Zr3TiGe2 (Fmm2)

This crystal was built from Zr2Ge (I4/mcm; itself a constructed crystal) by replacing 25% of the Zr by Ti in an ordered pattern.

VASP relaxed the cell in r2SCAN, with PBE PAW potentials (Ti_sv, Ge_d, Zr_sv), a 500 eV cutoff, Gaussian smearing of 0.1 eV. That geometry also served for rMS-RPBEl (VASP). A copy was also relaxed with PBEsol (VASP) and the machine-learned potential MACE-MPA-0.

Computing times, on virtual CPUs of a shared Intel Xeon server
Method | k-points | One run
r2SCAN (VASP) | 9×9×9 | not given
r2SCAN (GPAW) | 9×9×9 | 6.3 min on 8 CPUs
PBEsol (VASP) | 9×9×9 | not given
rMS-RPBEl (VASP) | 9×9×9 | not given
MACE-MPA-0 | n/a | under 1 s on 1 CPU
PBEsol+DMFT (w2dynamics) | 8×8×8 | not given
One run is the wall time to compute the 6-atom cell from scratch, at fixed geometry with those k-points, plus any analysis of its bands, orbitals and charges, which differs between methods. DMFT's k-points and times are for primitive cells, which can have fewer atoms, and one run covers its bands and all the iterations of its loop.

rMS-RPBEl is a regularised meta-GGA “made simple”, meant for molecules on metals. The density of states is a broadened average over interpolated bands, and can be 20% or more from the value at the Fermi level itself.

Property | Method and value
Formation energy (eV/atom) | r2SCAN gives −0.735, PBEsol gives −0.732, MACE-MPA-0 gives −0.656
Volume per atom (Å³) | r2SCAN gives 19.11, PBEsol gives 18.59, MACE-MPA-0 gives 19.19
Bulk modulus (GPa) | MACE-MPA-0 gives 112
Density of states within 0.4 eV of E_F (states/eV per atom) | r2SCAN gives 0.57, PBEsol gives 0.64, rMS-RPBEl gives 0.62

It has no band gap in r2SCAN, and the states at the Fermi level are mainly Zr d and Ti d. Dynamical mean-field theory (PBEsol+DMFT in w2dynamics; U = 3.7 eV and J = 0.57 eV on Ti d) describes the paramagnet at 600 K. Such results depend on U and J. The paramagnet is a Fermi liquid. It has a mass enhancement of 1.1 and no large unscreened d moment.

At 0 K, MACE-MPA-0 finds no imaginary vibration in a supercell of 48 atoms. Its r2SCAN energy of mixing from Zr2Ge and Ti2Ge in the I4/mcm structure is +32 meV/atom.

The crystal is orthorhombic (Fmm2). Its primitive cell in extended XYZ format, in Å:
6
Lattice="-3.2492 3.2492 2.6673 3.2492 -3.2492 2.6673 3.3082 3.3082 -2.6673" pbc="T T T"
Ge 3.295 3.295 -1.334
Ge 3.295 3.295 1.334
Ti 1.066 4.315 0
Zr 2.266 -0.983 2.667
Zr 2.268 1.043 0
Zr 1.043 2.268 2.667